Relaxed point defects in HfGeO4 (I41/a)

Each is one defect in a periodic cell, named by the atoms that it adds and removes. Nearby atoms may have rearranged, and its site needn't be the most stable one. Unless it was free, the lattice is the bulk crystal's, which may come from another functional.

V in place of one Hf atom (Ge16Hf15O64V, charge -2, atomic moments summing to 2.7 μB), loosely relaxed in r2SCAN:
96
Lattice="-9.7084 0 0 0 -9.7084 0 -4.8542 -4.8542 10.5205" pbc="T T T"
O -1.136 -6.956 0.353
O -5.944 -6.904 0.45
O -3.723 -5.216 0.446
O -5.983 -2.062 0.446
O -3.761 -0.373 0.449
O -8.572 -0.321 0.357
O -8.594 -5.183 0.458
O -1.116 -2.092 0.459
Hf -4.854 -8.494 1.31
Ge -7.299 -6.086 1.296
Ge -2.383 -6.107 1.262
Hf -9.709 -3.638 1.313
Hf -4.855 -3.64 1.306
Ge -7.323 -1.173 1.263
Ge -2.411 -1.193 1.301
V -9.705 -8.499 1.611
O -6.436 -9.6 2.155
O -3.27 -7.389 2.153
O -1.571 -4.782 2.169
O -6.433 -4.75 2.157
O -8.136 -2.498 2.169
O -3.276 -2.531 2.158
O -1.596 -9.701 2.295
O -8.109 -7.288 2.294
O -8.802 -9.652 3.13
O -4.032 -9.597 3.078
O -5.673 -7.393 3.078
O -10.613 -7.338 3.127
O -4.013 -4.753 3.073
O -8.861 -4.72 3.094
O -10.556 -2.559 3.094
O -5.696 -2.526 3.073
Ge -9.722 -10.933 3.934
Ge -4.855 -10.919 3.937
Hf -7.288 -8.471 3.931
Hf -2.42 -8.514 3.93
Ge -9.696 -6.055 3.933
Ge -4.854 -6.069 3.937
Hf -7.279 -3.63 3.926
Hf -2.43 -3.649 3.926
O -8.404 -11.783 4.813
O -3.527 -11.762 4.789
O -6.167 -10.072 4.801
O -3.54 -6.914 4.801
O -11.013 -5.203 4.812
O -6.182 -5.226 4.787
O -10.989 -10.067 4.858
O -8.429 -6.92 4.858
O -8.378 -9.336 5.728
O -3.549 -9.349 5.705
O -11.037 -7.651 5.727
O -6.158 -7.637 5.705
O -8.392 -4.483 5.708
O -3.557 -4.489 5.683
O -11.023 -2.794 5.708
O -6.149 -2.788 5.681
Hf -12.123 -10.917 6.578
Hf -7.273 -10.923 6.562
Ge -9.707 -8.493 6.565
Ge -4.853 -8.493 6.581
Hf -12.142 -6.063 6.562
Hf -7.293 -6.069 6.578
Ge -9.707 -3.638 6.577
Ge -4.853 -3.638 6.572
O -8.85 -12.024 7.422
O -4 -12.028 7.414
O -5.708 -9.808 7.431
O -3.998 -7.178 7.433
O -10.563 -4.962 7.422
O -5.705 -4.96 7.411
O -10.551 -9.793 7.452
O -8.864 -7.192 7.453
O -11.237 -12.058 8.301
O -6.417 -12.08 8.289
O -12.984 -9.799 8.33
O -8.115 -9.816 8.345
O -11.299 -7.169 8.345
O -6.431 -7.186 8.331
O -12.998 -4.907 8.291
O -8.175 -4.929 8.302
Ge -7.283 -13.352 9.204
Ge -12.132 -13.341 9.203
Hf -4.859 -10.96 9.231
Hf -9.703 -10.916 9.2
Ge -12.147 -8.49 9.206
Ge -7.269 -8.495 9.207
Hf -9.712 -6.069 9.2
Hf -4.849 -6.025 9.232
O -6.095 -14.335 10.028
O -10.809 -14.193 10.048
O -8.608 -12.501 10.046
O -13.315 -12.354 10.03
O -10.823 -9.34 10.058
O -5.962 -9.34 10.071
O -13.452 -7.643 10.071
O -8.593 -7.646 10.059

V in place of one Hf atom (Ge32Hf31O128V, charge +1), relaxed in r2SCAN:
192
Lattice="9.7084 9.7084 0 -9.7084 9.7084 0 0 9.7084 10.5205" pbc="T T T"
O 1.112 4.478 0.432
O -1.124 7.624 0.443
O 3.737 7.646 0.443
O 1.12 9.343 0.447
O 5.99 9.363 0.441
O -5.99 12.48 0.44
O -1.12 12.5 0.448
O -3.738 14.197 0.443
O 1.123 14.218 0.443
O -1.113 17.364 0.433
O -3.713 4.483 0.459
O -5.996 7.652 0.46
O -3.744 9.34 0.451
O 3.743 12.503 0.451
O -1.012 2.696 0.559
O -8.697 9.437 0.559
V 0 1.213 1.315
Ge 2.405 3.615 1.302
Hf 0.004 6.064 1.316
Hf 4.854 6.067 1.308
Ge -2.427 8.49 1.311
Ge 2.43 8.495 1.318
Ge 7.303 8.519 1.302
Hf -4.857 10.917 1.314
Hf 0 10.921 1.315
Hf 4.857 10.926 1.314
Ge -2.431 13.347 1.319
Ge 7.305 13.326 1.327
Ge 2.426 13.352 1.311
Hf -0.005 15.778 1.316
Hf 4.854 15.776 1.321
Ge 2.402 18.225 1.329
O -8.225 11.933 2.071
O -1.484 19.618 2.071
O -1.559 4.931 2.189
O -3.276 7.183 2.187
O 1.581 7.177 2.179
O -6.443 9.809 2.197
O -1.579 9.8 2.182
O 3.296 9.797 2.187
O -3.297 12.045 2.187
O 1.579 12.042 2.182
O 6.443 12.034 2.197
O -6.439 14.634 2.17
O -1.581 14.665 2.179
O 3.275 14.659 2.187
O -3.27 16.917 2.171
O 1.559 16.911 2.189
O 0.87 4.918 3.053
O -0.843 7.174 3.077
O 4.009 7.178 3.071
O -4.018 9.814 3.081
O 0.857 9.802 3.078
O 5.769 9.779 3.054
O -0.857 12.04 3.078
O 4.018 12.028 3.082
O 8.888 12.008 3.059
O -5.77 12.064 3.054
O -4.009 14.665 3.071
O 0.842 14.667 3.077
O 5.707 14.657 3.078
O -0.87 16.923 3.054
O 4 16.894 3.078
O 0.822 19.541 3.06
Ge 0.001 3.633 3.936
Hf -2.427 6.067 3.945
Ge 0.002 8.491 3.944
Ge 4.867 8.494 3.929
Hf -2.432 10.921 3.947
Hf 2.431 10.921 3.947
Ge -4.866 13.348 3.929
Ge -0.003 13.351 3.945
Ge 4.854 13.351 3.948
Hf -7.278 15.773 3.941
Hf -2.431 15.778 3.941
Hf 2.427 15.775 3.945
Ge -0.001 18.209 3.937
Ge 4.854 18.2 3.947
Hf 7.288 10.947 3.952
Hf 2.421 20.604 3.952
O 1.313 7.64 4.811
O -1.304 9.347 4.815
O 3.563 9.349 4.805
O -3.563 12.493 4.805
O 1.304 12.495 4.815
O 6.165 12.5 4.818
O -6.161 14.204 4.812
O -1.314 14.202 4.811
O 3.542 14.199 4.814
O 8.398 14.188 4.801
O -3.548 17.346 4.812
O 1.311 17.363 4.802
O 6.166 17.352 4.813
O -1.329 19.056 4.776
O 3.543 19.051 4.818
O 1.329 22.203 4.776
O -1.308 6.913 5.704
O -3.544 10.069 5.711
O 1.317 10.066 5.719
O -6.164 11.77 5.707
O -1.317 11.776 5.719
O 3.545 11.774 5.711
O -8.405 14.915 5.697
O -3.543 14.926 5.707
O 1.309 14.929 5.704
O 6.166 14.924 5.708
O -6.166 16.625 5.706
O -1.303 16.636 5.698
O 3.543 16.627 5.708
O -3.544 19.781 5.706
O 1.3 19.775 5.699
O -1.3 21.485 5.698
Hf -2.427 8.492 6.571
Ge -4.852 10.926 6.577
Ge -0.001 10.921 6.571
Hf 7.279 13.349 6.579
Hf -7.271 13.353 6.571
Hf -2.431 13.359 6.579
Hf 2.427 13.35 6.571
Ge -9.704 15.774 6.574
Ge -4.855 15.775 6.575
Ge -0.004 15.777 6.574
Ge 4.854 15.775 6.575
Hf -7.277 18.193 6.579
Hf -2.437 18.198 6.571
Hf 2.429 18.203 6.579
Ge -4.855 20.626 6.577
Ge -0.001 20.63 6.58
O -5.704 14.464 7.444
O -0.849 14.466 7.444
O 4.002 14.464 7.442
O -8.86 17.086 7.444
O -4.006 17.087 7.444
O 0.853 17.086 7.44
O 5.706 17.087 7.442
O -0.855 19.312 7.432
O 4.008 19.322 7.446
O -4.008 21.939 7.446
O 0.855 21.947 7.431
O -0.852 24.174 7.44
O -0.855 9.621 7.452
O -3.994 12.225 7.453
O 0.854 12.221 7.452
O -5.714 19.327 7.453
O 3.266 12.232 8.349
O -3.283 14.469 8.338
O 1.579 14.465 8.332
O 6.431 14.464 8.337
O -6.425 17.083 8.338
O -1.572 17.066 8.346
O 3.277 17.088 8.337
O 8.129 17.086 8.333
O -3.28 19.316 8.339
O 1.574 19.326 8.336
O 6.442 19.319 8.349
O -1.574 21.934 8.335
O 3.281 21.943 8.34
O 1.572 24.193 8.345
O 1.573 9.592 8.374
O -1.574 12.251 8.374
Ge -2.421 10.923 9.213
Hf 0.027 13.342 9.198
Hf 4.854 13.348 9.205
Hf -4.852 13.352 9.21
Ge -2.427 15.763 9.222
Ge 2.43 15.776 9.202
Ge 7.279 15.775 9.204
Hf -4.856 18.199 9.209
Hf -0.001 18.198 9.203
Hf 4.854 18.203 9.205
Hf 9.682 18.209 9.199
Ge -7.287 20.628 9.215
Ge -2.43 20.627 9.205
Ge 2.43 20.632 9.207
Hf 0.001 23.061 9.203
Ge 2.427 25.497 9.221
O 1.088 11.742 10.091
O -1.143 14.859 10.096
O 3.735 14.922 10.072
O -3.743 16.621 10.08
O 1.107 16.612 10.069
O 5.973 16.629 10.073
O -6.002 19.759 10.097
O -1.119 19.773 10.072
O 3.747 19.787 10.074
O 8.619 19.808 10.09
O -3.746 21.473 10.073
O 1.119 21.486 10.073
O 6.003 21.5 10.096
O -1.107 24.647 10.07
O 3.743 24.639 10.079
O 1.142 26.399 10.096

V in place of one Hf atom (Ge32Hf31O128V, charge -1, atomic moments summing to 1.9 μB), relaxed in r2SCAN:
192
Lattice="9.7084 9.7084 0 -9.7084 9.7084 0 0 9.7084 10.5205" pbc="T T T"
O -1.121 2.758 0.396
O -1.117 7.647 0.444
O 3.736 7.643 0.447
O -3.73 9.347 0.445
O 1.117 9.349 0.447
O -8.586 9.379 0.395
O -1.117 12.495 0.447
O 3.731 12.497 0.445
O -3.735 14.2 0.448
O 1.117 14.197 0.444
O -3.726 4.486 0.452
O 1.118 4.508 0.457
O -5.982 7.649 0.452
O 5.971 9.345 0.458
O -5.97 12.499 0.458
O -1.117 17.336 0.457
Ge -2.396 3.611 1.301
Hf -4.854 6.068 1.315
Hf -0.001 6.066 1.314
Hf 4.855 6.068 1.313
Ge -7.312 8.525 1.301
Ge -2.426 8.494 1.315
Ge 2.427 8.496 1.314
Hf -4.855 10.923 1.314
Hf 0 10.922 1.314
Hf 4.856 10.921 1.315
V 9.708 10.921 1.317
Ge -7.311 13.317 1.326
Ge -2.427 13.347 1.314
Ge 2.426 13.349 1.314
Hf 0.002 15.777 1.314
Ge -2.397 18.234 1.327
O -1.577 4.951 2.171
O -3.278 7.186 2.181
O 1.575 7.191 2.184
O -6.414 9.805 2.172
O -1.573 9.804 2.181
O 3.275 9.805 2.184
O -8.164 12.044 2.233
O -3.274 12.038 2.184
O 1.574 12.039 2.181
O 6.415 12.038 2.171
O -6.436 14.647 2.176
O -1.575 14.652 2.184
O 3.279 14.657 2.181
O -3.272 16.904 2.177
O 1.577 16.893 2.171
O -1.543 19.506 2.234
O 8.816 12.074 3.048
O 0.894 19.476 3.047
O 0.846 4.968 3.083
O -0.855 7.189 3.077
O 4.005 7.184 3.074
O -3.997 9.801 3.079
O 0.85 9.806 3.078
O 5.703 9.809 3.075
O -5.703 12.034 3.075
O -0.849 12.037 3.078
O 3.997 12.042 3.079
O -4.004 14.659 3.074
O 0.856 14.653 3.077
O 5.702 14.666 3.084
O -0.845 16.874 3.084
O 4.007 16.885 3.084
Ge -0.001 3.63 3.915
Hf -2.425 6.063 3.943
Hf 2.428 6.065 3.941
Ge 0 8.495 3.946
Ge 4.857 8.496 3.939
Hf -7.304 10.924 3.924
Hf -2.428 10.921 3.945
Hf 2.428 10.922 3.945
Ge -4.856 13.346 3.939
Ge 0 13.348 3.946
Ge 4.856 13.35 3.945
Hf -2.428 15.777 3.941
Hf 2.425 15.78 3.943
Ge 0.001 18.212 3.916
Ge 4.852 18.202 3.945
Hf -2.404 20.626 3.923
O 1.312 7.646 4.81
O -1.309 9.347 4.814
O 3.545 9.346 4.808
O -3.545 12.497 4.808
O 1.309 12.496 4.814
O 6.165 12.498 4.81
O -6.163 14.2 4.81
O -1.311 14.197 4.81
O 3.544 14.2 4.814
O 8.408 14.206 4.809
O 1.301 17.345 4.809
O -3.546 17.351 4.81
O 6.165 17.352 4.814
O -1.295 19.049 4.825
O 3.544 19.054 4.811
O 1.296 22.21 4.825
O -1.307 6.922 5.71
O -3.544 10.074 5.71
O 1.307 10.071 5.705
O -6.168 11.778 5.707
O -1.307 11.773 5.704
O 3.546 11.769 5.71
O -8.388 14.934 5.713
O -3.547 14.922 5.707
O 1.309 14.921 5.709
O 6.166 14.926 5.709
O -6.161 16.63 5.706
O -1.319 16.618 5.714
O 3.543 16.626 5.709
O -3.539 19.774 5.707
O 1.31 19.781 5.704
O -1.309 21.479 5.704
Ge 0.006 6.073 6.577
Hf -2.425 8.497 6.582
Hf 2.428 8.497 6.576
Ge -4.859 10.926 6.573
Ge 0 10.922 6.579
Hf -7.283 13.349 6.573
Hf -2.428 13.347 6.576
Hf 2.426 13.345 6.582
Hf 7.285 13.348 6.567
Ge -4.855 15.776 6.575
Ge -0.004 15.77 6.576
Ge 4.854 15.776 6.574
Hf -2.425 18.202 6.573
Hf 2.424 18.205 6.567
Ge -4.848 20.626 6.573
Ge 0 20.63 6.57
O -0.849 9.613 7.446
O -4.012 12.241 7.436
O 0.849 12.231 7.445
O -5.708 14.469 7.443
O -0.856 14.461 7.442
O 4.004 14.464 7.44
O -8.851 17.091 7.442
O -4.001 17.083 7.443
O 0.848 17.085 7.439
O 5.705 17.087 7.44
O -5.696 19.311 7.436
O -0.851 19.323 7.445
O 4 19.323 7.44
O -3.999 21.938 7.439
O 0.851 21.937 7.445
O -0.847 24.175 7.439
O 1.581 9.627 8.325
O -1.58 12.217 8.325
O 3.286 12.222 8.34
O -3.279 14.467 8.339
O 1.577 14.466 8.338
O 6.431 14.466 8.335
O -6.429 17.085 8.339
O -1.575 17.085 8.342
O 3.278 17.086 8.335
O 8.133 17.086 8.339
O -3.275 19.319 8.339
O 1.574 19.321 8.336
O 6.424 19.329 8.34
O -1.573 21.94 8.335
O 3.276 21.941 8.339
O 1.576 24.175 8.341
Hf 0.003 8.518 9.226
Hf -4.853 13.35 9.208
Hf -0.002 13.325 9.226
Hf 4.851 13.347 9.205
Ge -2.424 15.773 9.211
Ge 2.428 15.774 9.204
Ge 7.282 15.778 9.205
Hf -4.855 18.202 9.208
Hf 0.001 18.202 9.204
Hf 4.859 18.204 9.206
Ge -7.29 20.632 9.234
Ge -2.426 20.631 9.202
Ge 2.428 20.629 9.204
Ge 7.29 20.629 9.233
Hf 0 23.058 9.204
Ge 2.425 25.488 9.209
O 1.156 11.817 10.101
O -1.113 14.927 10.075
O 3.745 14.928 10.065
O -3.738 16.625 10.075
O 1.12 16.633 10.07
O 5.964 16.623 10.066
O 8.553 19.735 10.102
O -5.953 19.784 10.066
O -1.116 19.781 10.071
O 3.733 19.774 10.073
O -3.731 21.486 10.072
O 1.117 21.479 10.072
O 5.954 21.477 10.066
O -1.12 24.627 10.07
O 3.738 24.635 10.074
O 1.113 26.334 10.074

V in place of one Hf atom (Ge32Hf31O128V, atomic moments summing to 1 μB), relaxed in r2SCAN:
192
Lattice="9.7084 9.7084 0 -9.7084 9.7084 0 0 9.7084 10.5205" pbc="T T T"
O 1.121 4.495 0.437
O -1.119 7.638 0.443
O 3.738 7.646 0.446
O -3.737 9.345 0.449
O 1.12 9.347 0.446
O 5.983 9.354 0.448
O -5.983 12.491 0.447
O -1.12 12.497 0.445
O 3.736 12.499 0.45
O -3.738 14.198 0.446
O 1.119 14.206 0.443
O -1.121 17.349 0.438
O -1.075 2.752 0.472
O -3.722 4.487 0.454
O -5.986 7.648 0.454
O -8.634 9.384 0.472
V 0 1.214 1.315
Ge -2.405 3.617 1.312
Ge 2.404 3.619 1.317
Hf -4.854 6.068 1.316
Hf 0.001 6.064 1.313
Hf 4.854 6.068 1.313
Ge -7.303 8.518 1.312
Ge -2.426 8.492 1.314
Ge 2.429 8.496 1.315
Hf -4.858 10.921 1.316
Hf 0 10.922 1.315
Hf 4.857 10.923 1.316
Ge -2.43 13.347 1.315
Ge 2.425 13.351 1.313
Hf -0.001 15.78 1.313
Ge -2.404 18.225 1.318
O -1.569 4.938 2.182
O -3.276 7.183 2.183
O 1.577 7.185 2.18
O -6.428 9.801 2.192
O -1.575 9.802 2.184
O 3.284 9.802 2.186
O -8.171 11.997 2.158
O -3.285 12.041 2.186
O 1.575 12.042 2.184
O 6.427 12.042 2.192
O -6.435 14.644 2.175
O -1.578 14.658 2.18
O 3.276 14.66 2.183
O -3.274 16.908 2.176
O 1.569 16.905 2.182
O -1.538 19.555 2.159
O 8.879 12.011 3.028
O 0.829 19.541 3.028
O 0.859 4.945 3.063
O -0.849 7.183 3.077
O 4.004 7.182 3.075
O -4.004 9.807 3.082
O 0.853 9.805 3.08
O 5.728 9.793 3.069
O -0.853 12.039 3.08
O 4.004 12.036 3.082
O -5.728 12.05 3.069
O -4.005 14.662 3.075
O 0.849 14.66 3.077
O 5.702 14.664 3.081
O -0.859 16.898 3.064
O 4.006 16.888 3.081
Ge 0.003 3.625 3.908
Hf -2.424 6.063 3.943
Hf 2.428 6.065 3.941
Ge 0.001 8.493 3.946
Ge 4.858 8.493 3.94
Hf -7.293 10.919 3.928
Hf -2.427 10.921 3.95
Hf 2.427 10.922 3.95
Hf 7.293 10.924 3.928
Ge -4.858 13.351 3.94
Ge -0.002 13.351 3.946
Ge 4.855 13.35 3.947
Hf -2.429 15.778 3.941
Hf 2.424 15.78 3.942
Ge -0.003 18.218 3.909
Ge 4.854 18.202 3.947
O 1.312 7.643 4.812
O -1.305 9.346 4.82
O 3.551 9.347 4.81
O -3.551 12.496 4.81
O 1.304 12.498 4.82
O 6.166 12.495 4.811
O -6.162 14.204 4.812
O -1.313 14.2 4.812
O 3.543 14.201 4.813
O 8.402 14.182 4.789
O -3.547 17.348 4.813
O 1.307 17.369 4.789
O 6.165 17.351 4.813
O -1.314 19.051 4.793
O 3.543 19.056 4.811
O 1.314 22.209 4.793
O -1.308 6.913 5.707
O -3.542 10.071 5.716
O 1.309 10.071 5.718
O -6.164 11.776 5.705
O -1.31 11.774 5.718
O 3.542 11.773 5.716
O -8.393 14.928 5.706
O -3.546 14.923 5.707
O 1.309 14.931 5.707
O 6.166 14.923 5.708
O -6.163 16.629 5.707
O -1.315 16.625 5.706
O 3.542 16.629 5.708
O -3.543 19.777 5.705
O 1.306 19.78 5.688
O -1.306 21.481 5.688
Hf -2.423 8.494 6.581
Ge -4.854 10.928 6.576
Ge -0.001 10.922 6.587
Hf -7.28 13.35 6.569
Hf 2.423 13.349 6.58
Hf 7.281 13.345 6.569
Hf -2.428 13.351 6.581
Ge -9.702 15.777 6.575
Ge -4.855 15.776 6.575
Ge -0.006 15.776 6.575
Ge 4.854 15.776 6.575
Hf -7.28 18.203 6.58
Hf -2.429 18.202 6.57
Hf 2.428 18.208 6.57
Ge -4.853 20.624 6.575
Ge 0 20.63 6.563
O -4.005 12.238 7.444
O -5.708 14.467 7.443
O -0.853 14.466 7.445
O 4.001 14.464 7.441
O -8.855 17.087 7.445
O -4.002 17.085 7.443
O 0.852 17.089 7.434
O 5.707 17.088 7.441
O -5.703 19.316 7.444
O -0.852 19.32 7.432
O 4.009 19.322 7.443
O -4.009 21.939 7.443
O 0.851 21.94 7.432
O -0.851 24.173 7.434
O -0.85 9.617 7.462
O 0.85 12.228 7.462
O -3.282 14.469 8.338
O 1.574 14.465 8.339
O 6.429 14.465 8.337
O -6.426 17.084 8.337
O -1.574 17.079 8.34
O 3.28 17.088 8.336
O 8.135 17.087 8.34
O -3.278 19.318 8.338
O 1.576 19.326 8.331
O -1.576 21.936 8.33
O 3.279 21.943 8.339
O 1.574 24.182 8.339
O 1.579 9.609 8.358
O -1.579 12.236 8.358
O 3.26 12.228 8.361
O 6.449 19.324 8.362
Hf 0.004 13.337 9.222
Hf 4.849 13.346 9.207
Hf -4.852 13.35 9.209
Ge -7.28 15.781 9.209
Ge -2.428 15.772 9.211
Ge 2.429 15.776 9.202
Ge 7.28 15.776 9.204
Hf -4.856 18.202 9.209
Hf 0.001 18.204 9.2
Hf 4.859 18.206 9.207
Hf 9.705 18.215 9.222
Ge -7.297 20.627 9.243
Ge -2.428 20.629 9.203
Ge 2.429 20.632 9.205
Ge 7.297 20.634 9.242
Hf 0 23.057 9.2
O 1.089 11.751 10.123
O -1.128 14.901 10.081
O 3.742 14.928 10.068
O -3.74 16.626 10.075
O 1.115 16.626 10.068
O 5.967 16.624 10.069
O -5.977 19.771 10.087
O -1.117 19.778 10.07
O 3.739 19.781 10.074
O 8.619 19.801 10.123
O -3.739 21.48 10.073
O 1.117 21.483 10.071
O 5.976 21.49 10.087
O -1.114 24.634 10.068
O 3.74 24.635 10.074
O 1.128 26.359 10.081

Cr in place of one Ge atom (CrGe15Hf16O64, charge +2), loosely relaxed in r2SCAN:
96
Lattice="-9.7084 0 0 0 -9.7084 0 -4.8542 -4.8542 10.5205" pbc="T T T"
O -8.571 -5.198 0.426
O -3.708 -5.212 0.441
O -5.999 -2.067 0.443
O -1.137 -2.084 0.425
O -5.961 -6.916 0.45
O -1.104 -6.921 0.453
O -8.603 -0.361 0.452
O -3.746 -0.364 0.451
Hf -9.707 -8.495 1.319
Hf -4.854 -8.494 1.314
Ge -7.274 -6.053 1.305
Ge -2.413 -6.074 1.322
Hf -9.707 -3.641 1.314
Hf -4.855 -3.64 1.308
Ge -7.295 -1.206 1.325
Ge -2.433 -1.227 1.305
O -6.431 -9.602 2.178
O -1.571 -9.641 2.187
O -8.135 -7.35 2.186
O -3.275 -7.387 2.178
O -1.556 -4.779 2.203
O -6.428 -4.745 2.177
O -8.151 -2.504 2.203
O -3.28 -2.537 2.175
O -8.845 -9.588 3.109
O -4.022 -9.625 3.075
O -10.567 -7.405 3.109
O -5.684 -7.364 3.075
O -8.851 -4.751 3.075
O -3.991 -4.761 3.073
O -10.565 -2.532 3.074
O -5.714 -2.522 3.073
Ge -9.711 -10.927 3.918
Ge -4.884 -10.926 3.949
Hf -7.244 -8.451 3.895
Hf -2.461 -8.54 3.896
Ge -9.703 -6.065 3.917
Hf -2.419 -3.654 3.937
Hf -7.287 -3.628 3.937
Ge -4.822 -6.064 3.951
O -3.558 -11.768 4.818
O -8.399 -11.731 4.837
O -11.009 -10.076 4.824
O -6.191 -10.059 4.822
O -8.405 -6.915 4.823
O -3.516 -6.933 4.823
O -11.017 -5.263 4.836
O -6.149 -5.223 4.818
O -3.514 -9.32 5.706
O -6.193 -7.671 5.705
O -8.386 -4.472 5.71
O -3.55 -4.494 5.704
O -11.029 -2.812 5.71
O -6.156 -2.79 5.705
O -8.494 -9.299 5.752
O -10.923 -7.694 5.756
Hf -12.178 -10.959 6.541
Hf -7.237 -6.034 6.542
Hf -7.246 -10.966 6.606
Cr -9.706 -8.497 6.578
Ge -4.853 -8.496 6.57
Hf -12.169 -6.026 6.609
Ge -9.707 -3.641 6.58
Ge -4.852 -3.642 6.575
O -8.883 -12.009 7.444
O -4.002 -12.047 7.444
O -5.684 -9.818 7.438
O -10.513 -9.712 7.397
O -8.904 -7.28 7.396
O -4.023 -7.174 7.44
O -10.532 -4.981 7.443
O -5.705 -4.945 7.443
O -6.436 -12.052 8.331
O -11.271 -12.012 8.326
O -12.943 -9.804 8.312
O -8.131 -9.792 8.322
O -11.288 -7.192 8.327
O -6.473 -7.185 8.313
O -8.146 -4.977 8.326
O -12.98 -4.936 8.33
Ge -7.277 -13.379 9.199
Ge -12.14 -13.319 9.199
Hf -4.841 -10.915 9.212
Ge -12.14 -8.491 9.23
Ge -7.278 -8.498 9.231
Hf -4.866 -6.075 9.212
Hf -9.665 -10.958 9.253
Hf -9.752 -6.032 9.253
O -10.801 -9.355 10.04
O -8.616 -7.633 10.041
O -10.837 -14.179 10.073
O -5.974 -14.21 10.075
O -13.443 -12.488 10.075
O -8.577 -12.518 10.074
O -5.965 -9.352 10.073
O -13.454 -7.638 10.074

Cr in place of one Ge atom (CrGe15Hf16O64, charge -2, atomic moments summing to 3.5 μB), loosely relaxed in r2SCAN:
96
Lattice="-9.7084 0 0 0 -9.7084 0 -4.8542 -4.8542 10.5205" pbc="T T T"
O -5.991 -6.925 0.439
O -3.744 -5.204 0.431
O -5.962 -2.077 0.435
O -3.715 -0.354 0.441
O -1.133 -6.921 0.456
O -8.601 -5.226 0.458
O -1.106 -2.055 0.459
O -8.573 -0.36 0.455
Hf -9.708 -8.495 1.327
Hf -4.852 -8.494 1.327
Ge -7.29 -6.082 1.326
Ge -2.446 -6.057 1.308
Hf -9.707 -3.642 1.316
Hf -4.854 -3.641 1.293
Ge -7.261 -1.223 1.309
Ge -2.417 -1.2 1.326
O -6.422 -9.634 2.197
O -1.566 -9.596 2.181
O -8.139 -7.396 2.177
O -3.282 -7.358 2.194
O -6.429 -4.764 2.17
O -1.584 -4.745 2.164
O -8.122 -2.537 2.163
O -3.279 -2.517 2.17
O -8.868 -9.627 3.073
O -3.978 -9.613 3.056
O -10.543 -7.367 3.077
O -5.727 -7.376 3.054
O -8.861 -4.762 3.069
O -3.998 -4.76 3.055
O -10.554 -2.521 3.069
O -5.706 -2.526 3.056
Ge -4.823 -10.928 3.909
Ge -4.882 -6.065 3.911
Hf -2.419 -3.651 3.94
Hf -7.286 -3.634 3.939
Ge -9.729 -10.911 3.969
Hf -7.299 -8.538 4.002
Hf -2.405 -8.452 4.003
Ge -9.685 -6.08 3.971
O -8.402 -11.779 4.786
O -3.562 -11.822 4.789
O -11.075 -10.104 4.789
O -6.089 -10.079 4.81
O -8.336 -6.885 4.789
O -3.615 -6.915 4.811
O -11.014 -5.215 4.787
O -6.141 -5.169 4.79
O -8.255 -9.373 5.665
O -3.567 -9.38 5.707
O -11.155 -7.619 5.673
O -6.137 -7.611 5.706
O -8.413 -4.48 5.688
O -3.527 -4.49 5.697
O -11.002 -2.804 5.687
O -6.181 -2.794 5.697
Hf -7.296 -10.879 6.529
Hf -12.118 -6.111 6.533
Ge -4.854 -3.643 6.532
Hf -12.144 -10.957 6.586
Ge -4.852 -8.496 6.564
Hf -7.273 -6.037 6.586
Ge -9.706 -3.641 6.595
Cr -9.707 -8.497 6.811
O -4.037 -12.055 7.449
O -8.838 -12.045 7.442
O -10.579 -4.941 7.443
O -10.626 -10.057 7.453
O -5.727 -9.774 7.458
O -3.981 -7.217 7.459
O -8.795 -6.932 7.452
O -5.673 -4.936 7.451
O -11.307 -12.15 8.344
O -8.2 -9.746 8.305
O -11.226 -7.23 8.316
O -8.112 -4.838 8.344
O -6.442 -11.982 8.376
O -13.011 -9.811 8.354
O -6.409 -7.178 8.355
O -12.977 -5.005 8.375
Ge -12.153 -13.408 9.249
Ge -7.264 -13.29 9.249
Hf -9.769 -10.943 9.163
Hf -4.857 -10.925 9.201
Ge -12.14 -8.491 9.183
Ge -7.28 -8.499 9.184
Hf -4.852 -6.065 9.201
Hf -9.648 -6.045 9.165
O -10.818 -14.221 10.108
O -5.956 -14.189 10.081
O -13.461 -12.509 10.08
O -8.6 -12.477 10.106
O -10.841 -9.352 10.063
O -5.981 -9.348 10.072
O -13.438 -7.643 10.073
O -8.575 -7.636 10.065
